Relaxed surfaces of BaB2CdPt4 (I-42m)

Miller indices refer to the conventional cell with roughly a = 5.5 Å, c = 10.7 Å. A slab's termination, or an adsorbate's site, needn't be the most stable one. Unless it was free, the lattice is the bulk crystal's, which may come from another functional.

A (001) slab (12 B, 6 Ba, 6 Cd and 24 Pt atoms), relaxed in r2SCAN with the first 20 atoms held:
48
Lattice="7.7912 0 0 0 7.7912 0 0 0 31.9867" pbc="T T F"
Cd 0 0 13.296
Ba 3.896 0 13.296
Ba 0 3.896 13.296
Cd 3.896 3.896 13.296
Pt 0 1.328 15.732
Pt 3.896 2.568 15.732
Pt 3.896 5.223 15.732
Pt 0 6.463 15.732
B 1.948 1.948 15.993
B 5.843 1.948 15.993
B 1.948 5.843 15.993
B 5.843 5.843 15.993
Pt 2.568 0 16.255
Pt 5.223 0 16.255
Pt 1.328 3.896 16.255
Pt 6.463 3.896 16.255
Ba 0 0 18.691
Cd 3.896 0 18.691
Cd 0 3.896 18.691
Ba 3.896 3.896 18.691
Cd 3.896 0 7.948
Ba 0 0 8.117
Pt 0 2.582 10.418
Pt 0 5.209 10.418
Pt 3.896 1.326 10.454
Pt 3.896 6.465 10.454
B 1.948 1.967 10.601
B 5.843 1.967 10.601
B 1.948 5.824 10.601
B 5.843 5.824 10.601
Pt 2.588 3.896 10.799
Pt 5.203 3.896 10.799
Pt 1.335 0 10.856
Pt 6.456 0 10.856
Pt 0 2.565 21.148
Pt 0 5.226 21.148
Pt 3.896 1.311 21.183
Pt 3.896 6.48 21.183
B 1.954 1.931 21.379
B 5.837 1.931 21.379
B 1.954 5.86 21.379
B 5.837 5.86 21.379
Pt 1.31 0 21.486
Pt 6.481 0 21.486
Pt 2.562 3.896 21.612
Pt 5.229 3.896 21.612
Ba 0 3.896 23.896
Cd 3.896 3.896 24.077

A (112) slab (8 B, 4 Ba, 4 Cd and 16 Pt atoms), relaxed in r2SCAN with the first 16 atoms held:
32
Lattice="6.6549 0 0 0 7.7912 0 0 0 27.0509" pbc="T T F"
Pt 3.903 3.896 11.058
Ba 0 0 11.408
B 3.327 1.948 11.408
Cd 0 3.896 11.408
B 3.327 5.843 11.408
Pt 3.177 0 12.064
Pt 1.975 2.568 12.834
Pt 1.975 5.223 12.834
Pt 1.622 0 14.217
Cd 4.375 0 14.566
B 1.047 1.948 14.566
Ba 4.375 3.896 14.566
B 1.047 5.843 14.566
Pt 0.896 3.896 15.222
Pt 6.35 1.328 15.992
Pt 6.35 6.463 15.992
Pt 6.34 0 8.288
Ba 2.113 3.896 8.293
B 5.942 2.023 8.447
B 5.942 5.769 8.447
Cd 2.287 0 8.472
Pt 5.536 3.896 8.968
Pt 4.308 1.403 9.646
Pt 4.308 6.388 9.646
Pt 5.883 3.896 17.276
B 5.231 1.966 17.603
B 5.231 5.825 17.603
Cd 1.766 3.896 17.93
Pt 4.894 0 18.097
Ba 1.74 0 18.38
Pt 3.832 2.529 18.845
Pt 3.832 5.262 18.845

A (211) slab (20 B, 10 Ba, 10 Cd and 40 Pt atoms), relaxed in r2SCAN with the first 26 atoms held:
80
Lattice="10.2465 0 0 0.2419 13.3077 0 0 0 27.81" pbc="T T F"
Pt 0.932 5.441 11.854
Pt 1.053 12.095 11.854
Ba 1.481 2.254 12.103
Ba 1.602 8.908 12.103
B 8.085 3.367 12.704
B 8.206 10.021 12.704
Cd 4.443 4.481 13.304
Cd 4.564 11.135 13.304
Pt 4.716 1.723 13.437
Pt 4.837 8.377 13.437
Pt 9.469 4.27 13.936
B 0.801 5.594 13.905
Pt 9.589 10.924 13.936
B 0.922 12.248 13.905
Pt 2.656 6.489 13.99
Pt 2.777 13.143 13.99
Pt 6.736 3.241 14.256
Pt 6.857 9.895 14.256
Ba 7.284 0.054 14.505
Ba 7.405 6.708 14.505
B 3.642 1.167 15.106
B 3.763 7.821 15.106
Cd 10.247 2.281 15.706
Cd 10.367 8.935 15.706
Pt 0.394 6.177 15.839
Pt 0.515 12.831 15.839
Cd 2.962 8.91 8.347
Cd 2.924 2.238 8.413
Pt 8.838 8.444 8.372
Pt 3.25 6.215 8.752
Pt 3.467 12.848 8.833
Pt 8.037 2.109 9.21
B 9.751 3.054 9.196
Pt 1.242 4.113 9.215
B 9.761 9.884 9.305
Pt 1.347 10.784 9.259
B 7.227 8.349 9.422
Ba 6.208 11.382 9.351
Pt 5.289 1.265 9.463
Cd 9.723 6.256 9.535
Pt 5.277 7.837 9.485
Ba 5.944 4.605 9.551
B 2.346 5.528 10.351
B 2.458 12.14 10.365
Cd 8.83 0.101 10.798
Pt 9.175 3.924 11.021
Pt 9.223 10.692 11.05
Pt 6.964 8.956 11.398
B 5.115 1.105 11.465
B 5.16 7.855 11.497
Pt 6.933 2.073 11.585
Pt 3.707 6.433 11.618
Pt 3.828 13.08 11.615
Pt 4.958 2.222 16.325
B 6.598 3.478 16.332
Pt 5.107 8.847 16.288
Pt 8.485 4.286 16.386
B 6.766 10.08 16.367
Pt 8.623 10.889 16.363
Pt 2.321 1.225 16.715
Pt 2.414 7.925 16.679
Ba 2.971 11.363 17.094
Ba 2.918 4.839 17.167
B 9.532 12.392 17.428
B 9.441 5.789 17.457
Pt 6.125 10.794 18.138
Pt 6.207 4.413 18.177
Cd 5.478 0.22 18.324
Pt 0.233 0.566 18.428
Cd 5.855 7.149 18.359
Pt 0.422 7.282 18.446
Pt 3.777 2.274 18.716
Pt 3.963 9.011 18.709
B 1.896 1.6 18.81
B 2.137 8.278 18.761
Pt 8.144 12.559 18.772
Pt 8.206 6.004 18.926
Ba 8.5 2.564 19.441
B 4.96 3.644 19.43
Ba 8.76 9.402 19.436

A (001) slab (6 B, 3 Ba, 3 Cd and 12 Pt atoms), relaxed in r2SCAN with the first 8 atoms held:
24
Lattice="5.5092 0 0 0 5.5092 0 0 0 29.5505" pbc="T T F"
Pt 3.693 1.816 13.296
Pt 1.816 3.693 13.296
B 2.755 0 13.557
B 0 2.755 13.557
Pt 0.939 0.939 13.819
Pt 4.57 4.57 13.819
Cd 0 0 16.255
Ba 2.755 2.755 16.255
Pt 4.578 0.931 8.134
Pt 0.931 4.578 8.134
B 2.755 0 8.236
B 0 2.755 8.236
Pt 1.824 1.824 8.416
Pt 3.686 3.686 8.416
Cd 2.755 2.755 10.817
Ba 0 0 10.868
Pt 4.57 0.939 18.736
Pt 0.939 4.57 18.736
B 2.755 0 18.976
B 0 2.755 18.976
Pt 1.811 1.811 19.191
Pt 3.698 3.698 19.191
Ba 0 0 21.577
Cd 2.755 2.755 21.646

A (323) slab (16 B, 8 Ba, 8 Cd and 32 Pt atoms), relaxed in r2SCAN with the first 24 atoms held:
64
Lattice="10.2465 0 0 -4.2013 11.3644 0 0 0 26.8367" pbc="T T F"
Pt 4.716 2.981 11.426
Pt -0.778 5.577 11.375
Ba -2.841 8.079 11.416
B 3.763 9.294 11.767
Pt 6.736 4.638 11.905
Cd 0.121 10.51 12.119
Pt 2.535 1.253 12.365
B 0.68 0.36 12.471
Ba 7.284 1.576 12.822
Pt 0.394 7.842 12.832
Pt 5.146 10.438 12.781
B 3.642 2.791 13.174
Pt 2.413 9.499 13.311
Cd 0 4.006 13.525
Pt -1.788 6.114 13.771
B 6.604 5.221 13.877
Pt 0.273 1.339 14.238
Pt 5.025 3.934 14.187
Ba 2.962 6.437 14.229
B -0.68 7.652 14.58
Pt 2.292 2.996 14.718
Cd 5.924 8.867 14.932
Pt 4.137 10.975 15.178
B 2.282 10.082 15.283
Cd -1.413 7.154 8.007
Pt -2.972 9.213 8.438
B 5.423 8.34 8.47
Pt 3.748 7.354 8.665
Ba 1.46 9.839 8.655
Pt -1.073 4.551 8.771
Pt 1.018 6.449 9.071
B -1.791 10.746 9.12
Cd 8.864 0.881 9.259
Pt 7.051 2.722 9.656
B 5.293 1.741 9.828
Ba 1.582 3.346 9.933
Pt 3.616 0.681 10.043
Pt 4.822 9.604 9.999
B 8.087 4.389 10.392
Pt -3.322 11.222 10.457
Cd 4.497 5.629 10.615
B 0.805 6.82 11.039
Pt 2.636 7.761 10.967
Pt 0.592 8.963 15.517
Pt 6.233 6.221 15.595
B 9.359 1.24 15.956
Ba 2.661 0.259 16.066
Pt -1.995 7.957 16.162
Cd 5.774 2.529 16.506
Pt 3.98 4.476 16.527
B 2.054 3.769 16.631
Pt 0.31 2.699 16.793
Pt 1.897 11.243 17.008
B 4.951 6.154 17.187
Pt 8.087 1.58 17.405
Ba -1.634 4.983 17.71
Cd 1.295 7.542 17.858
Pt -0.52 9.466 17.905
Pt 1.602 4.925 18.137
Pt 6.235 7.64 18.056
B -2.339 8.694 18.147
B 0.692 10.881 18.472
Pt 3.672 6.635 18.558
Ba 4.339 9.9 18.635

A (105) slab (24 B, 12 Ba, 12 Cd and 48 Pt atoms), relaxed in r2SCAN with the first 34 atoms held:
96
Lattice="11.0185 0 0 -2.7546 14.7922 0 0 0 27.8572" pbc="T T F"
Ba 2.755 4.533 11.919
Ba 8.264 4.533 11.919
Pt 1.816 11.616 12.323
Pt 7.325 11.616 12.323
B 0 10.647 12.421
B 5.509 10.647 12.421
Pt 0.939 8.861 12.84
Pt 6.448 8.861 12.84
Cd 0 1.968 12.924
Cd 5.509 1.968 12.924
Pt -1.816 9.868 13.008
Pt 3.693 9.868 13.008
B 2.755 8.082 13.426
B 8.264 8.082 13.426
Pt -0.939 7.112 13.525
Pt 4.57 7.112 13.525
Ba 0 14.195 13.929
Ba 5.509 14.195 13.929
Pt 1.816 6.487 14.332
Pt 7.325 6.487 14.332
B 0 5.517 14.431
B 5.509 5.517 14.431
Pt 0.939 3.731 14.85
Pt 6.448 3.731 14.85
Cd 2.755 11.631 14.933
Cd 8.264 11.631 14.933
Pt 3.693 4.738 15.017
Pt 9.203 4.738 15.017
B 2.755 2.952 15.436
B 8.264 2.952 15.436
Pt 4.57 1.982 15.535
Pt 10.08 1.982 15.535
Ba 0 9.066 15.938
Ba 5.509 9.066 15.938
Ba 0.056 0.199 7.995
Pt -1.123 7.034 8.63
Pt 4.385 7.045 8.636
B 8.211 6.108 8.746
B 2.711 6.108 8.759
Pt 3.632 4.281 8.933
Pt 9.147 4.286 8.921
Cd -0.168 12.254 8.936
Cd 5.7 12.103 8.983
Pt 0.883 5.4 9.086
Pt 6.387 5.402 9.095
B -0.036 3.529 9.355
B 5.462 3.516 9.385
Pt 1.771 2.588 9.544
Pt 7.281 2.645 9.632
Ba 2.747 9.444 9.832
Ba 8.254 9.433 9.787
Pt 4.547 1.898 10.272
Pt 10.04 1.931 10.29
B 2.742 0.979 10.402
B 8.209 0.994 10.405
Pt 6.404 0.184 10.923
Pt 0.897 14.002 10.921
Pt 6.408 14.015 10.873
Pt 0.908 0.192 10.971
Cd 0.087 7.115 10.995
Cd 5.606 7.13 10.992
B 2.725 13.213 11.403
B 8.222 13.223 11.445
Pt -0.971 12.265 11.607
Pt 4.545 12.254 11.554
Pt 1.783 1.334 16.251
Pt 7.299 1.343 16.301
B -0.042 0.376 16.413
B 5.479 0.384 16.451
Cd 2.843 6.466 16.869
Cd 8.359 6.485 16.86
Pt -1.848 13.407 16.887
Pt 3.649 13.414 16.932
Pt 0.897 14.389 16.934
Pt 6.407 14.375 16.985
B 5.454 12.603 17.449
B -0.014 12.62 17.454
Pt 1.792 11.703 17.589
Pt 7.285 11.665 17.566
Ba 5.508 4.145 18.028
Ba -0.018 4.173 18.07
Pt 4.528 10.953 18.226
Pt -0.986 11.011 18.313
B 2.708 10.086 18.476
B 8.226 10.065 18.499
Pt 3.635 8.199 18.759
Pt 9.145 8.196 18.773
Cd 2.576 1.342 18.922
Cd 8.453 1.495 18.875
Pt 0.877 9.326 18.928
Pt 6.392 9.303 18.932
B -0.042 7.5 19.105
B 5.456 7.479 19.104
Pt 1.635 6.567 19.231
Pt 7.138 6.551 19.218
Ba 8.318 13.391 19.865

A (321) slab (14 B, 7 Ba, 7 Cd and 28 Pt atoms), relaxed in r2SCAN with the first 20 atoms held:
56
Lattice="6.6549 0 0 1.9079 16.2655 0 0 0 26.1991" pbc="T T F"
Pt 2.213 12.132 11.373
Cd 2.094 7.066 11.491
Pt 4.847 7.405 11.575
B 3.327 0.467 11.869
Pt 3.292 9.496 12.09
Ba 6.469 10.133 12.248
Pt 6.774 5.363 12.439
B 1.047 3.533 12.626
Pt 2.399 2 12.886
Cd 4.188 13.199 13.004
Pt 6.941 13.538 13.088
B 5.422 6.6 13.382
Pt 5.386 15.629 13.603
Ba 0 0 13.76
Pt 2.213 11.496 13.952
B 3.141 9.666 14.139
Pt 4.494 8.133 14.399
Cd 4.375 3.067 14.517
Pt 0.472 3.406 14.601
B 7.516 12.733 14.895
Pt 1.747 2.812 8.037
B 3.08 1.262 8.066
Cd 6.405 10.946 8.382
Pt 6.297 16.125 8.401
Pt 2.437 11.304 8.685
B 0.836 4.487 8.855
Pt 7.363 13.467 9.064
Ba 3.98 14.036 9.11
Pt 4.569 9.383 9.437
Cd 6.532 0.946 9.635
B 5.647 7.682 9.658
Pt 6.737 6.016 9.898
Ba 4.174 4.107 9.988
Pt 2.567 1.154 10.094
B 3.103 10.558 10.361
Pt 0.98 3.347 10.595
Pt 6.563 15.458 10.9
B 7.534 13.661 11.065
Pt 5.478 5.494 15.111
Pt 2.366 1.403 15.44
Ba 2.067 6.134 15.593
B 4.994 15.747 15.614
Pt 6.222 14.071 15.831
Pt 2.736 9.566 16.107
B 0.725 2.308 16.335
B 4.307 8.329 16.484
Pt 7.806 11.709 16.591
Pt 5.975 3.64 17.138
B 5.296 5.573 17.127
Ba 4.436 12.017 17.257
Pt 4.016 15.234 17.263
Cd 7.041 9.225 17.496
Pt 0.342 0.894 17.644
Cd 8.129 14.386 17.666
Pt 5.125 7.361 17.927
Ba 3.914 1.415 18.229

A (103) slab (8 B, 4 Ba, 4 Cd and 16 Pt atoms), relaxed in r2SCAN with the first 12 atoms held:
32
Lattice="5.5092 0 0 -2.7546 9.8693 0 0 0 27.3889" pbc="T T F"
B 0 2.118 11.665
Pt 0.939 0.455 12.438
Pt 3.693 1.475 12.397
Ba 0 5.9 12.418
B 0 9.681 13.171
Pt 1.816 8.752 13.465
Cd 2.755 3.593 13.924
Pt -0.939 8.304 14.383
B 2.755 7.374 14.677
Ba 0 1.287 15.43
Pt 0.939 6.731 15.409
Pt 3.693 5.711 15.45
Cd 0.087 2.755 7.963
Pt 1.665 7.667 8.692
B -0.026 6.808 8.967
Ba 2.761 0.408 9.279
Pt 0.892 5.022 9.478
Pt 3.672 6.149 9.47
B 2.716 4.367 10.102
Pt 4.527 3.491 10.458
Cd 2.863 8.236 10.984
Pt 1.82 2.977 11.332
B -0.009 5.069 16.201
Pt 1.816 4.217 16.539
Cd 0.122 8.848 16.837
Pt -0.97 3.668 17.359
B 2.727 2.81 17.745
Pt 0.894 2.131 18.304
Pt 3.665 1.025 18.377
Ba 2.787 6.776 18.429
B -0.02 0.373 18.846
Pt -1.093 9.353 19.138

A (211) slab (10 B, 5 Ba, 5 Cd and 20 Pt atoms), relaxed in r2SCAN with the first 14 atoms held:
40
Lattice="6.6549 0 0 -0.1862 10.2448 0 0 0 27.2095" pbc="T T F"
Ba 4.375 1.44 11.503
B 3.141 8.023 12.103
Cd 2.094 4.361 12.704
Pt 4.847 4.684 12.837
B 1.047 0.699 13.304
Pt 2.213 9.389 13.336
Pt 0.119 2.537 13.39
Pt 3.292 6.676 13.656
Ba 6.469 7.282 13.905
B 5.422 3.62 14.505
Cd 4.188 10.203 15.106
Pt 0.472 0.282 15.239
Pt 4.494 4.987 15.738
B 3.141 6.542 15.706
Cd 4.334 2.863 7.862
Pt 0.368 3.167 8.261
Pt 4.331 7.996 8.61
B 3.304 9.666 8.626
Pt 2.482 1.171 8.654
Pt 5.294 5.26 8.862
Ba 1.935 5.815 8.975
B 1.013 2.119 9.795
Cd 6.41 8.718 10.136
Pt 2.458 9.03 10.42
B 5.445 5.075 10.857
Pt 0.151 3.564 11.023
Pt 4.451 6.882 10.986
Pt 1.089 0.712 11.26
Pt 2.255 8.399 15.767
Pt 5.382 2.302 16.105
Ba 1.847 2.908 16.455
B 0.751 9.316 16.831
Pt 2.267 6.186 17.601
Pt 6.078 0.265 17.832
Cd 6.22 5.737 17.807
Pt 4.385 3.79 18.117
B 5.031 1.907 18.21
Pt 0.584 8.131 18.353
B 3.017 4.937 18.868
Ba 3.816 8.688 18.931

A (215) slab (14 B, 7 Ba, 7 Cd and 28 Pt atoms), relaxed in r2SCAN with the first 20 atoms held:
56
Lattice="10.2465 0 0 -2.8412 9.8447 0 0 0 27.244" pbc="T T F"
Ba 4.322 1.373 11.553
B 3.642 8.051 11.959
Pt 0.778 5.546 12.297
Cd 5.803 4.884 12.364
B 7.964 1.717 12.77
Pt 1.788 7.939 12.85
Pt 4.049 9.812 12.949
Pt -0.932 3.259 12.985
Ba 7.284 8.394 13.176
B -0.801 5.227 13.582
Pt 6.581 2.722 13.92
Cd 1.36 2.06 13.988
B 0.68 8.738 14.394
Pt 7.591 5.115 14.474
Pt 4.871 0.435 14.609
Pt -0.394 6.988 14.572
Ba 2.841 5.57 14.8
B 5.002 2.403 15.206
Pt -0.703 9.743 15.544
Cd 4.322 9.081 15.611
B 3.821 0.324 8.316
Pt -0.073 8.549 8.387
Pt 5.167 1.851 8.498
Ba 2.782 7.316 8.463
B 5.346 3.822 8.99
Pt 2.315 1.444 9.131
Cd 7.375 0.72 9.205
Pt 3.369 3.8 9.613
B 6.747 7.224 9.726
Ba 8.594 4.311 9.815
Pt 5.556 5.635 9.795
Pt -2.293 8.825 9.796
B 0.682 1.083 10.267
Pt 5.242 8.342 10.669
Cd -0.137 7.653 10.897
B 2.13 4.542 11.078
Pt 9.124 0.91 11.245
Pt 1.006 2.851 11.273
Pt 3.451 6.101 11.343
B 6.483 5.93 16.02
Pt 3.183 2.268 16.117
Pt 7.755 7.522 16.107
Pt 5.427 4.195 16.153
Ba 8.517 2.646 16.653
B -2.337 9.477 16.771
Pt 5.086 7.034 17.132
Cd -0.584 6.158 17.321
Pt 0.923 1.421 17.65
B 2.05 3.177 17.587
Pt 6.115 9.425 17.568
Pt 3.509 4.61 17.811
B 3.408 6.644 18.132
Ba 1.368 9.439 18.094
Pt 0.526 4.03 18.469
Pt 1.617 6.465 18.798
Cd 5.599 3.166 18.887
